Relaxed structures from a DFT study of an adlayer of CO on Ni/Si-terminated NiSi(010) (axes b < a < c)

They can include metastable forms and reference structures, such as a clean host or a free molecule. Learned potentials proposed many of the starting structures, and made any amorphous part.

A slab (CNi40OSi40), relaxed in rev-vdW-DF2 with the first 32 atoms held:
82
Lattice="11.2008 0 0 -5.6004 10.3126 0 0 0 22.5" pbc="T T F"
Ni 1.742 0.04 6
Ni 7.342 0.04 6
Si -0.473 0.931 6
Si 5.128 0.931 6
Ni 1.058 2.618 6
Ni 6.659 2.618 6
Si 3.273 3.509 6
Si 8.873 3.509 6
Ni 1.742 5.196 6
Ni 7.343 5.196 6
Si -0.473 6.087 6
Si 5.128 6.087 6
Ni 1.058 7.774 6
Ni 6.659 7.774 6
Si -2.328 8.666 6
Si 3.273 8.666 6
Si 2.328 1.647 7.682
Si 7.928 1.647 7.682
Ni -1.058 2.538 7.682
Ni 4.542 2.538 7.682
Si 0.473 4.225 7.682
Si 6.073 4.225 7.682
Ni -1.742 5.117 7.682
Ni 3.858 5.117 7.682
Si -3.273 6.803 7.682
Si 2.328 6.803 7.682
Ni -1.058 7.695 7.682
Ni 4.542 7.695 7.682
Si 0.473 9.382 7.682
Si 6.073 9.382 7.682
Ni -1.742 10.273 7.682
Ni 3.858 10.273 7.682
Si 5.147 0.943 9.337
Si 3.26 3.513 9.345
Si 8.86 3.525 9.346
Si -0.456 6.088 9.34
Si 5.134 6.109 9.349
Ni 1.065 7.786 9.345
Ni 6.653 7.789 9.344
Si -2.354 8.67 9.341
Ni 1.738 0.046 9.372
Ni 7.354 0.046 9.356
Si -0.461 0.925 9.354
Ni 1.053 2.629 9.358
Ni 6.659 2.632 9.353
Ni 1.744 5.204 9.355
Ni 7.339 5.22 9.377
Si 3.28 8.666 9.362
Si 2.328 1.647 11.045
Si 7.946 1.635 11.039
Ni -1.069 2.547 11.006
Ni 4.514 2.544 11.028
Si 0.46 4.229 11.041
Si 6.062 4.2 11.024
Ni -1.73 5.143 11.025
Ni 3.866 5.127 11.005
Si 2.314 6.8 11.045
Ni -1.067 7.701 10.973
Si 0.465 9.378 11.024
Ni -1.725 10.294 10.992
Ni 3.886 10.269 11.041
Si -3.285 6.849 11.086
Ni 4.528 7.684 11.071
Si 6.091 9.316 11.078
Ni 1.764 0.056 12.573
Ni 7.318 0.078 12.577
Si -0.378 0.935 12.635
Ni 6.665 2.648 12.573
Ni 1.061 2.665 12.583
Ni 1.73 5.234 12.589
Ni 7.346 5.213 12.552
Si 5.227 6.02 12.633
Ni 1.022 7.815 12.584
Si -2.305 8.67 12.646
Si 5.194 0.916 12.658
Si 3.196 3.5 12.675
Si 8.803 3.48 12.652
Si -0.412 6.07 12.669
Si 3.147 8.652 12.66
Ni 6.704 7.801 12.848
C 6.264 8.177 14.551
O 6.043 8.412 15.655

A slab (CNi40OSi40), relaxed in rev-vdW-DF2 with the first 32 atoms held:
82
Lattice="11.2008 0 0 -5.6004 10.3126 0 0 0 22.5" pbc="T T F"
Ni 1.742 0.04 6
Ni 7.342 0.04 6
Si -0.473 0.931 6
Si 5.128 0.931 6
Ni 1.058 2.618 6
Ni 6.659 2.618 6
Si 3.273 3.509 6
Si 8.873 3.509 6
Ni 1.742 5.196 6
Ni 7.343 5.196 6
Si -0.473 6.087 6
Si 5.128 6.087 6
Ni 1.058 7.774 6
Ni 6.659 7.774 6
Si -2.328 8.666 6
Si 3.273 8.666 6
Si 2.328 1.647 7.682
Si 7.928 1.647 7.682
Ni -1.058 2.538 7.682
Ni 4.542 2.538 7.682
Si 0.473 4.225 7.682
Si 6.073 4.225 7.682
Ni -1.742 5.117 7.682
Ni 3.858 5.117 7.682
Si -3.273 6.803 7.682
Si 2.328 6.803 7.682
Ni -1.058 7.695 7.682
Ni 4.542 7.695 7.682
Si 0.473 9.382 7.682
Si 6.073 9.382 7.682
Ni -1.742 10.273 7.682
Ni 3.858 10.273 7.682
Si -0.453 0.943 9.337
Si 3.26 3.525 9.346
Si 8.861 3.513 9.345
Si -0.467 6.109 9.349
Si 5.144 6.088 9.34
Ni 1.053 7.789 9.344
Ni 6.666 7.786 9.345
Si 3.247 8.67 9.34
Ni 1.754 0.046 9.356
Ni 7.338 0.046 9.371
Si 5.14 0.925 9.354
Ni 1.058 2.632 9.353
Ni 6.654 2.629 9.358
Ni 1.739 5.22 9.377
Ni 7.345 5.204 9.355
Si -2.321 8.666 9.362
Si 2.346 1.635 11.039
Si 7.928 1.647 11.045
Ni -1.086 2.544 11.028
Ni 4.532 2.547 11.007
Si 0.461 4.201 11.025
Si 6.061 4.229 11.041
Ni -1.735 5.127 11.005
Ni 3.87 5.143 11.025
Si -3.286 6.8 11.045
Ni 4.534 7.701 10.973
Si 6.066 9.378 11.024
Ni -1.714 10.269 11.041
Ni 3.875 10.294 10.992
Si 2.316 6.849 11.086
Ni -1.072 7.684 11.072
Si 0.491 9.316 11.078
Ni 1.718 0.078 12.577
Ni 7.365 0.055 12.574
Si 5.223 0.935 12.636
Ni 1.064 2.648 12.573
Ni 6.662 2.665 12.584
Ni 1.745 5.213 12.552
Ni 7.331 5.234 12.59
Si -0.373 6.02 12.634
Ni 6.623 7.815 12.584
Si 3.296 8.67 12.645
Si -0.407 0.916 12.658
Si 3.203 3.48 12.652
Si 8.797 3.5 12.676
Si 5.189 6.07 12.669
Si -2.453 8.652 12.661
Ni 1.106 7.801 12.847
C 0.676 8.177 14.553
O 0.463 8.412 15.658

A slab (CNi40OSi40), relaxed in rev-vdW-DF2 with the first 32 atoms held:
82
Lattice="11.2008 0 0 -5.6004 10.3126 0 0 0 22.5" pbc="T T F"
Ni 1.742 0.04 6
Ni 7.342 0.04 6
Si -0.473 0.931 6
Si 5.128 0.931 6
Ni 1.058 2.618 6
Ni 6.659 2.618 6
Si 3.273 3.509 6
Si 8.873 3.509 6
Ni 1.742 5.196 6
Ni 7.343 5.196 6
Si -0.473 6.087 6
Si 5.128 6.087 6
Ni 1.058 7.774 6
Ni 6.659 7.774 6
Si -2.328 8.666 6
Si 3.273 8.666 6
Si 2.328 1.647 7.682
Si 7.928 1.647 7.682
Ni -1.058 2.538 7.682
Ni 4.542 2.538 7.682
Si 0.473 4.225 7.682
Si 6.073 4.225 7.682
Ni -1.742 5.117 7.682
Ni 3.858 5.117 7.682
Si -3.273 6.803 7.682
Si 2.328 6.803 7.682
Ni -1.058 7.695 7.682
Ni 4.542 7.695 7.682
Si 0.473 9.382 7.682
Si 6.073 9.382 7.682
Ni -1.742 10.273 7.682
Ni 3.858 10.273 7.682
Si -0.45 0.919 9.335
Ni 1.056 2.629 9.333
Si 3.247 3.509 9.339
Si 8.868 3.531 9.342
Ni 1.738 5.21 9.348
Si 5.143 6.099 9.33
Ni 1.037 7.787 9.347
Ni 6.664 7.78 9.343
Si 3.252 8.679 9.34
Ni 1.744 0.055 9.384
Ni 7.342 0.056 9.369
Si 5.13 0.937 9.361
Ni 6.664 2.631 9.384
Ni 7.353 5.204 9.371
Si -0.484 6.08 9.379
Si -2.333 8.675 9.354
Ni -1.039 2.529 10.933
Si 7.989 1.655 11.044
Ni 4.498 2.544 11.018
Si 0.5 4.207 11.039
Si 6.023 4.244 11.019
Ni 3.856 5.139 10.975
Si 2.33 6.822 11.01
Ni -1.088 7.698 11.04
Ni 4.515 7.692 10.996
Si 6.055 9.349 11.015
Si 0.444 9.374 11.031
Ni -1.757 10.291 11.05
Ni 3.891 10.28 11.029
Si 2.291 1.682 11.079
Ni -1.702 5.095 11.116
Si -3.264 6.779 11.054
Ni 7.351 0.064 12.543
Ni 6.633 2.655 12.501
Ni 1.675 0.076 12.556
Si 5.225 0.908 12.643
Ni 7.303 5.21 12.574
Ni 1.78 5.272 12.559
Ni 1.078 7.825 12.573
Ni 6.625 7.784 12.568
Ni 1.086 2.695 12.706
Si 8.766 3.444 12.698
Si 3.23 3.542 12.658
Si 5.16 6.044 12.677
Si -0.358 6.094 12.668
Si 3.215 8.638 12.665
Si -2.459 8.655 12.656
Si 10.724 0.84 12.771
C -0.964 2.542 13.619
O -0.108 3.13 14.336

A slab (CNi40OSi40), relaxed in rev-vdW-DF2 with the first 32 atoms held:
82
Lattice="11.2008 0 0 -5.6004 10.3126 0 0 0 22.5" pbc="T T F"
Ni 1.742 0.04 6
Ni 7.342 0.04 6
Si -0.473 0.931 6
Si 5.128 0.931 6
Ni 1.058 2.618 6
Ni 6.659 2.618 6
Si 3.273 3.509 6
Si 8.873 3.509 6
Ni 1.742 5.196 6
Ni 7.343 5.196 6
Si -0.473 6.087 6
Si 5.128 6.087 6
Ni 1.058 7.774 6
Ni 6.659 7.774 6
Si -2.328 8.666 6
Si 3.273 8.666 6
Si 2.328 1.647 7.682
Si 7.928 1.647 7.682
Ni -1.058 2.538 7.682
Ni 4.542 2.538 7.682
Si 0.473 4.225 7.682
Si 6.073 4.225 7.682
Ni -1.742 5.117 7.682
Ni 3.858 5.117 7.682
Si -3.273 6.803 7.682
Si 2.328 6.803 7.682
Ni -1.058 7.695 7.682
Ni 4.542 7.695 7.682
Si 0.473 9.382 7.682
Si 6.073 9.382 7.682
Ni -1.742 10.273 7.682
Ni 3.858 10.273 7.682
Si 5.144 0.932 9.34
Si -0.467 0.953 9.349
Ni 1.053 2.633 9.344
Ni 6.666 2.63 9.345
Si 3.246 3.514 9.34
Si 5.147 6.1 9.337
Si -2.341 8.682 9.346
Si 3.261 8.67 9.345
Ni 7.345 0.048 9.355
Ni 1.739 0.064 9.377
Si 8.88 3.51 9.362
Ni 1.738 5.203 9.371
Ni 7.355 5.203 9.356
Si -0.461 6.082 9.354
Ni 1.054 7.786 9.358
Ni 6.659 7.789 9.354
Si 7.915 1.644 11.046
Ni 4.534 2.545 10.972
Si 6.066 4.222 11.023
Ni -1.714 5.113 11.041
Ni 3.876 5.138 10.991
Si -3.255 6.792 11.039
Si 2.329 6.804 11.045
Ni -1.069 7.705 11.006
Ni 4.515 7.702 11.028
Si 0.46 9.386 11.041
Si 6.063 9.358 11.026
Ni -1.73 10.3 11.025
Ni 3.867 10.284 11.007
Si 2.315 1.693 11.086
Ni -1.072 2.529 11.071
Si 0.491 4.161 11.077
Ni 1.746 0.059 12.553
Ni 7.331 0.079 12.59
Si -0.372 0.867 12.634
Ni 6.623 2.659 12.584
Si 3.298 3.514 12.645
Ni 1.765 5.212 12.573
Ni 7.318 5.235 12.577
Si -0.377 6.093 12.634
Ni 1.061 7.822 12.583
Ni 6.665 7.804 12.574
Si 5.188 0.914 12.669
Si 8.748 3.496 12.66
Si 5.194 6.073 12.658
Si -2.398 8.637 12.652
Si 3.196 8.657 12.676
Ni 1.106 2.648 12.847
C 0.681 3.056 14.546
O 0.478 3.32 15.648

A slab (CNi40OSi40), relaxed in rev-vdW-DF2 with the first 32 atoms held:
82
Lattice="11.2008 0 0 -5.6004 10.3126 0 0 0 22.5" pbc="T T F"
Ni 1.742 0.04 6
Ni 7.342 0.04 6
Si -0.473 0.931 6
Si 5.128 0.931 6
Ni 1.058 2.618 6
Ni 6.659 2.618 6
Si 3.273 3.509 6
Si 8.873 3.509 6
Ni 1.742 5.196 6
Ni 7.343 5.196 6
Si -0.473 6.087 6
Si 5.128 6.087 6
Ni 1.058 7.774 6
Ni 6.659 7.774 6
Si -2.328 8.666 6
Si 3.273 8.666 6
Si 2.328 1.647 7.682
Si 7.928 1.647 7.682
Ni -1.058 2.538 7.682
Ni 4.542 2.538 7.682
Si 0.473 4.225 7.682
Si 6.073 4.225 7.682
Ni -1.742 5.117 7.682
Ni 3.858 5.117 7.682
Si -3.273 6.803 7.682
Si 2.328 6.803 7.682
Ni -1.058 7.695 7.682
Ni 4.542 7.695 7.682
Si 0.473 9.382 7.682
Si 6.073 9.382 7.682
Ni -1.742 10.273 7.682
Ni 3.858 10.273 7.682
Ni 1.751 0.054 9.349
Si 3.248 3.511 9.331
Si 5.142 6.09 9.329
Ni 6.665 7.78 9.331
Si -2.329 8.672 9.344
Si 3.235 8.683 9.323
Ni 7.337 0.061 9.361
Si 5.138 0.943 9.357
Si -0.477 0.959 9.359
Ni 1.041 2.636 9.359
Ni 6.688 2.635 9.405
Si 8.909 3.517 9.391
Ni 1.725 5.204 9.356
Ni 7.359 5.195 9.376
Si -0.485 6.078 9.374
Ni 1.038 7.784 9.35
Ni 4.511 7.706 10.947
Si 2.337 1.641 11.028
Ni 4.518 2.542 10.997
Si 5.991 4.275 11.012
Ni 3.832 5.13 10.98
Si -3.267 6.8 11.034
Si 2.332 6.825 11.023
Ni -1.069 7.692 11.031
Si 0.463 9.367 11.037
Si 6.042 9.386 10.958
Ni -1.737 10.265 11.033
Ni 3.873 10.265 11.006
Si 7.961 1.641 11.075
Ni -1.074 2.527 11.13
Si 0.494 4.21 11.08
Ni -1.707 5.121 11.135
Ni 1.72 0.025 12.52
Ni 6.589 2.689 12.49
Ni 6.606 7.821 12.536
Ni 7.346 0.048 12.565
Si 5.219 0.913 12.636
Ni 1.059 2.587 12.616
Si 3.172 3.456 12.643
Ni 1.795 5.253 12.593
Ni 7.206 5.304 12.573
Ni 1.125 7.838 12.599
Si 8.65 3.596 12.692
Si -0.328 6.118 12.681
Si 5.061 6.132 12.679
Si -2.429 8.612 12.659
Si 3.295 8.65 12.724
Si 10.745 0.473 12.938
C -0.692 2.28 13.248
O -1.552 3.002 13.982

A slab (C4Ni40O4Si40), relaxed in rev-vdW-DF2 with the first 32 atoms held:
88
Lattice="11.2008 0 0 -5.6004 10.3126 0 0 0 22.5" pbc="T T F"
Ni 1.742 0.04 6
Ni 7.342 0.04 6
Si -0.473 0.931 6
Si 5.128 0.931 6
Ni 1.058 2.618 6
Ni 6.659 2.618 6
Si 3.273 3.509 6
Si 8.873 3.509 6
Ni 1.742 5.196 6
Ni 7.343 5.196 6
Si -0.473 6.087 6
Si 5.128 6.087 6
Ni 1.058 7.774 6
Ni 6.659 7.774 6
Si -2.328 8.666 6
Si 3.273 8.666 6
Si 2.328 1.647 7.682
Si 7.928 1.647 7.682
Ni -1.058 2.538 7.682
Ni 4.542 2.538 7.682
Si 0.473 4.225 7.682
Si 6.073 4.225 7.682
Ni -1.742 5.117 7.682
Ni 3.858 5.117 7.682
Si -3.273 6.803 7.682
Si 2.328 6.803 7.682
Ni -1.058 7.695 7.682
Ni 4.542 7.695 7.682
Si 0.473 9.382 7.682
Si 6.073 9.382 7.682
Ni -1.742 10.273 7.682
Ni 3.858 10.273 7.682
Si -0.435 0.952 9.32
Si 3.231 3.499 9.328
Ni 7.362 5.202 9.334
Si 5.187 6.101 9.305
Ni 1.038 7.783 9.34
Si 3.225 8.664 9.306
Ni 7.327 0.045 9.353
Ni 1.757 0.062 9.358
Si 5.137 0.919 9.35
Ni 1.059 2.629 9.352
Ni 6.661 2.64 9.362
Si 8.884 3.526 9.354
Ni 1.722 5.214 9.376
Si -0.48 6.085 9.362
Ni 6.688 7.803 9.386
Si -2.321 8.677 9.358
Ni 3.857 5.152 10.896
Ni 4.535 7.724 10.928
Ni 3.868 10.288 10.911
Si 7.913 1.63 11.013
Ni -1.066 2.53 11.04
Ni 4.536 2.545 10.965
Si 2.306 1.631 11.119
Si 0.526 4.139 11.073
Si 6.066 4.274 11.058
Ni -1.706 5.093 11.093
Si -3.312 6.687 11.076
Si 2.326 6.87 11.059
Ni -1.067 7.673 11.058
Si 0.5 9.313 11.079
Si -5.117 9.429 11.061
Ni -1.737 10.268 11.065
Ni 1.833 5.224 12.539
Ni 6.572 7.769 12.531
Si -2.514 8.61 12.545
Ni 7.394 0.058 12.569
Si 5.239 0.92 12.608
Ni 6.628 2.659 12.552
Si 3.328 3.524 12.614
Si 8.734 3.451 12.634
Si -0.276 6.07 12.581
Si 5.039 6.065 12.634
Si 3.355 8.683 12.65
Si 10.698 0.881 12.656
Ni 1.683 0.058 12.846
Ni 1.103 2.635 12.836
Ni 7.237 5.219 12.849
Ni 1.164 7.826 12.857
C 0.609 3.15 14.499
C 7.706 5.643 14.536
C 0.678 8.238 14.542
C 2.16 0.333 14.565
O 0.357 3.476 15.573
O 7.956 5.92 15.624
O 0.414 8.505 15.629
O 2.412 0.483 15.677

A slab (C4Ni40O4Si40), relaxed in rev-vdW-DF2 with the first 32 atoms held:
88
Lattice="11.2008 0 0 -5.6004 10.3126 0 0 0 22.5" pbc="T T F"
Ni 1.742 0.04 6
Ni 7.342 0.04 6
Si -0.473 0.931 6
Si 5.128 0.931 6
Ni 1.058 2.618 6
Ni 6.659 2.618 6
Si 3.273 3.509 6
Si 8.873 3.509 6
Ni 1.742 5.196 6
Ni 7.343 5.196 6
Si -0.473 6.087 6
Si 5.128 6.087 6
Ni 1.058 7.774 6
Ni 6.659 7.774 6
Si -2.328 8.666 6
Si 3.273 8.666 6
Si 2.328 1.647 7.682
Si 7.928 1.647 7.682
Ni -1.058 2.538 7.682
Ni 4.542 2.538 7.682
Si 0.473 4.225 7.682
Si 6.073 4.225 7.682
Ni -1.742 5.117 7.682
Ni 3.858 5.117 7.682
Si -3.273 6.803 7.682
Si 2.328 6.803 7.682
Ni -1.058 7.695 7.682
Ni 4.542 7.695 7.682
Si 0.473 9.382 7.682
Si 6.073 9.382 7.682
Ni -1.742 10.273 7.682
Ni 3.858 10.273 7.682
Si 5.182 0.923 9.302
Ni 1.03 2.62 9.336
Ni 6.679 2.634 9.347
Si 3.231 3.525 9.317
Si -0.463 6.078 9.339
Si 5.164 6.11 9.317
Ni 1.056 7.788 9.324
Ni 6.665 7.797 9.336
Ni 7.367 0.044 9.381
Ni 1.715 0.063 9.413
Si -0.498 0.936 9.378
Si 8.879 3.505 9.362
Ni 1.72 5.213 9.382
Ni 7.356 5.215 9.372
Si -2.345 8.671 9.355
Si 3.275 8.671 9.361
Ni 4.564 2.546 10.91
Ni 3.875 5.155 10.938
Ni -1.716 10.308 10.945
Si 2.369 1.747 11.042
Si 6.036 4.263 11.009
Ni -1.759 5.117 11.029
Si 2.316 6.872 11.035
Ni -1.035 7.655 11.011
Ni 4.556 7.671 10.998
Si 0.487 9.303 11.049
Si 7.9 1.642 11.083
Ni -1.115 2.527 11.124
Si 0.485 4.113 11.053
Si -3.293 6.831 11.08
Si 6.067 9.333 11.071
Ni 3.876 10.252 11.089
Ni 1.818 0.111 12.456
Ni 1.789 5.179 12.491
Si 5.25 0.879 12.573
Si -0.261 0.996 12.647
Ni 6.566 2.702 12.578
Si 3.409 3.551 12.623
Ni 7.208 5.282 12.595
Si -0.348 5.971 12.584
Si -2.334 8.712 12.561
Ni 1.771 10.308 12.557
Si 8.687 3.56 12.672
Si 5.03 6.127 12.819
Ni 1.072 7.729 12.823
Ni 6.724 7.833 12.794
Ni 1.221 2.684 12.869
Si 3.373 7.975 13.04
C 3.537 9.846 13.124
O 9.986 0.273 13.887
C 6.325 8.231 14.503
C 0.629 8.265 14.485
C 0.784 3.053 14.565
O 6.188 8.474 15.619
O 0.41 8.575 15.571
O 0.549 3.304 15.663

A slab (C4Ni40O4Si40), relaxed in rev-vdW-DF2 with the first 32 atoms held:
88
Lattice="11.2008 0 0 -5.6004 10.3126 0 0 0 22.5" pbc="T T F"
Ni 1.742 0.04 6
Ni 7.342 0.04 6
Si -0.473 0.931 6
Si 5.128 0.931 6
Ni 1.058 2.618 6
Ni 6.659 2.618 6
Si 3.273 3.509 6
Si 8.873 3.509 6
Ni 1.742 5.196 6
Ni 7.343 5.196 6
Si -0.473 6.087 6
Si 5.128 6.087 6
Ni 1.058 7.774 6
Ni 6.659 7.774 6
Si -2.328 8.666 6
Si 3.273 8.666 6
Si 2.328 1.647 7.682
Si 7.928 1.647 7.682
Ni -1.058 2.538 7.682
Ni 4.542 2.538 7.682
Si 0.473 4.225 7.682
Si 6.073 4.225 7.682
Ni -1.742 5.117 7.682
Ni 3.858 5.117 7.682
Si -3.273 6.803 7.682
Si 2.328 6.803 7.682
Ni -1.058 7.695 7.682
Ni 4.542 7.695 7.682
Si 0.473 9.382 7.682
Si 6.073 9.382 7.682
Ni -1.742 10.273 7.682
Ni 3.858 10.273 7.682
Si 5.171 0.917 9.316
Ni 1.032 2.617 9.344
Si 3.217 3.514 9.299
Ni 7.377 5.201 9.336
Si 5.195 6.103 9.293
Ni 1.039 7.793 9.33
Si 3.255 8.691 9.338
Ni 7.355 0.048 9.373
Ni 1.72 0.062 9.419
Si -0.504 0.939 9.381
Ni 6.689 2.638 9.361
Si 8.897 3.507 9.37
Ni 1.713 5.215 9.364
Si -0.479 6.085 9.353
Ni 6.681 7.795 9.371
Si -2.329 8.666 9.364
Ni 4.579 2.57 10.884
Ni 3.868 5.154 10.867
Ni 4.528 7.686 10.935
Si 2.393 1.752 11.05
Si 6.073 4.311 11.044
Si 2.312 6.862 11.012
Ni -1.727 10.288 10.978
Si 7.887 1.622 11.074
Ni -1.096 2.527 11.133
Si 0.539 4.11 11.076
Ni -1.722 5.086 11.074
Si -3.297 6.709 11.074
Ni -1.058 7.646 11.067
Si 0.471 9.313 11.066
Si 6.036 9.375 11.055
Ni 3.876 10.262 11.116
Ni 1.803 0.12 12.463
Ni 1.864 5.196 12.515
Ni 6.598 7.76 12.537
Ni 7.342 0.024 12.599
Si 5.221 0.89 12.572
Ni 6.55 2.696 12.57
Si 8.674 3.5 12.644
Si 3.486 3.56 12.634
Si -0.278 5.983 12.587
Si -2.476 8.658 12.554
Si -0.242 1.025 12.683
Si 4.969 6.064 12.712
Ni 1.119 7.751 12.811
Ni 1.28 2.698 12.886
Ni 7.189 5.251 12.863
Si 3.387 8.166 12.922
C 3.502 9.993 13.211
O 9.975 0.411 13.952
C 7.705 5.729 14.52
C 0.659 8.27 14.475
C 0.829 3.057 14.581
O -3.21 6.035 15.591
O 0.413 8.571 15.558
O 0.586 3.296 15.679

A slab (C6Ni40O6Si40), relaxed in rev-vdW-DF2 with the first 32 atoms held:
92
Lattice="11.2008 0 0 -5.6004 10.3126 0 0 0 22.5" pbc="T T F"
Ni 1.742 0.04 6
Ni 7.342 0.04 6
Si -0.473 0.931 6
Si 5.128 0.931 6
Ni 1.058 2.618 6
Ni 6.659 2.618 6
Si 3.273 3.509 6
Si 8.873 3.509 6
Ni 1.742 5.196 6
Ni 7.343 5.196 6
Si -0.473 6.087 6
Si 5.128 6.087 6
Ni 1.058 7.774 6
Ni 6.659 7.774 6
Si -2.328 8.666 6
Si 3.273 8.666 6
Si 2.328 1.647 7.682
Si 7.928 1.647 7.682
Ni -1.058 2.538 7.682
Ni 4.542 2.538 7.682
Si 0.473 4.225 7.682
Si 6.073 4.225 7.682
Ni -1.742 5.117 7.682
Ni 3.858 5.117 7.682
Si -3.273 6.803 7.682
Si 2.328 6.803 7.682
Ni -1.058 7.695 7.682
Ni 4.542 7.695 7.682
Si 0.473 9.382 7.682
Si 6.073 9.382 7.682
Ni -1.742 10.273 7.682
Ni 3.858 10.273 7.682
Ni 7.381 0.029 9.33
Si 5.203 0.932 9.285
Ni 1.033 2.634 9.333
Si 3.252 3.54 9.331
Si -0.462 6.084 9.332
Si 5.137 6.103 9.345
Ni 1.068 7.784 9.348
Ni 6.662 7.788 9.349
Ni 1.72 0.055 9.402
Si -0.479 0.934 9.355
Ni 6.691 2.644 9.369
Si 8.893 3.507 9.379
Ni 1.725 5.21 9.415
Ni 7.35 5.222 9.39
Si -2.338 8.658 9.355
Si 3.298 8.654 9.367
Ni 3.891 0 10.886
Ni 4.573 2.53 10.912
Si 7.92 1.573 11.02
Si 2.371 1.752 10.988
Si 6.065 4.239 11.034
Ni -1.704 5.098 11.009
Si 2.336 6.831 11.042
Ni -0.996 7.672 11.048
Si 0.496 9.392 11.044
Ni -1.089 2.485 11.133
Si 0.449 4.138 11.081
Ni 3.912 5.111 11.052
Si -3.219 6.864 11.069
Ni 4.56 7.678 11.093
Si 6.102 9.313 11.085
Ni 3.913 10.249 11.059
Ni 1.84 0.106 12.453
Ni 6.617 2.619 12.503
Ni 1.822 5.165 12.496
Ni 7.418 5.244 12.544
Si -0.249 6.072 12.6
Si 5.389 6.168 12.631
Si -2.235 8.777 12.596
Ni 7.301 0.097 12.671
Si 5.108 0.89 12.681
Si -0.26 0.953 12.672
Ni 1.21 2.632 12.801
Si 8.732 3.274 12.828
Ni 1.106 7.825 12.766
Si 3.245 8.512 12.764
Si 3.477 2.987 12.925
Ni 6.838 7.875 12.866
C 3.553 4.822 13.157
C -2.188 4.952 13.466
C 3.371 10.16 13.523
O 4.389 5.586 13.901
O 9.969 0.57 14.049
O -1.205 5.668 13.994
C 0.775 3.116 14.476
C 0.682 8.167 14.484
C 6.378 8.195 14.574
O 0.551 3.4 15.567
O 0.481 8.352 15.6
O 6.14 8.404 15.677

A slab (C6Ni40O6Si40), relaxed in rev-vdW-DF2 with the first 32 atoms held:
92
Lattice="11.2008 0 0 -5.6004 10.3126 0 0 0 22.5" pbc="T T F"
Ni 1.742 0.04 6
Ni 7.342 0.04 6
Si -0.473 0.931 6
Si 5.128 0.931 6
Ni 1.058 2.618 6
Ni 6.659 2.618 6
Si 3.273 3.509 6
Si 8.873 3.509 6
Ni 1.742 5.196 6
Ni 7.343 5.196 6
Si -0.473 6.087 6
Si 5.128 6.087 6
Ni 1.058 7.774 6
Ni 6.659 7.774 6
Si -2.328 8.666 6
Si 3.273 8.666 6
Si 2.328 1.647 7.682
Si 7.928 1.647 7.682
Ni -1.058 2.538 7.682
Ni 4.542 2.538 7.682
Si 0.473 4.225 7.682
Si 6.073 4.225 7.682
Ni -1.742 5.117 7.682
Ni 3.858 5.117 7.682
Si -3.273 6.803 7.682
Si 2.328 6.803 7.682
Ni -1.058 7.695 7.682
Ni 4.542 7.695 7.682
Si 0.473 9.382 7.682
Si 6.073 9.382 7.682
Ni -1.742 10.273 7.682
Ni 3.858 10.273 7.682
Si 5.142 0.929 9.344
Ni 1.052 2.605 9.347
Si 3.238 3.486 9.323
Si 8.86 3.465 9.339
Ni 1.747 5.213 9.34
Ni 7.356 5.187 9.32
Si -0.42 6.108 9.283
Si 5.196 6.109 9.299
Ni 1.044 7.811 9.315
Si 3.252 8.699 9.342
Ni 1.733 0.054 9.385
Ni 7.332 0.064 9.438
Si -0.477 0.938 9.363
Ni 6.671 2.632 9.365
Ni 6.683 7.809 9.395
Si -2.319 8.664 9.375
Ni -1.699 5.09 10.852
Ni 3.856 5.154 10.851
Ni 4.585 2.564 10.99
Si 0.539 4.152 11.015
Si 2.304 6.867 11.003
Ni 4.518 7.698 10.953
Ni -1.762 10.273 11.04
Si 2.349 1.691 11.093
Si 7.939 1.737 11.13
Ni -1.07 2.558 11.103
Si 6.098 4.257 11.088
Si -3.319 6.64 11.057
Ni -1.069 7.577 11.078
Si 0.456 9.233 11.081
Si 6.072 9.411 11.094
Ni 3.891 10.282 11.071
Ni 7.392 0.004 12.488
Si 5.351 0.917 12.451
Ni 1.798 5.217 12.501
Ni 6.592 7.732 12.504
Si -2.501 8.582 12.487
Si -0.275 1.018 12.629
Si 3.379 3.62 12.595
Si 8.962 3.786 12.741
Si -0.424 5.817 12.699
Si 4.906 6.073 12.714
Ni 1.816 0.095 12.783
Ni 1.062 7.68 12.814
Ni 1.204 2.712 12.861
Ni 6.724 2.704 12.861
Ni 7.124 5.246 12.891
Si 3.329 8.089 12.97
C 3.516 9.929 13.148
O 9.971 0.358 13.899
C 0.538 8.229 14.448
C 2.181 0.224 14.543
C 7.687 5.893 14.472
C 6.28 2.903 14.604
C 0.749 3.105 14.56
O -3.193 6.292 15.502
O 0.24 8.582 15.502
O 2.362 0.298 15.677
O 6.076 3.01 15.73
O 0.537 3.344 15.663
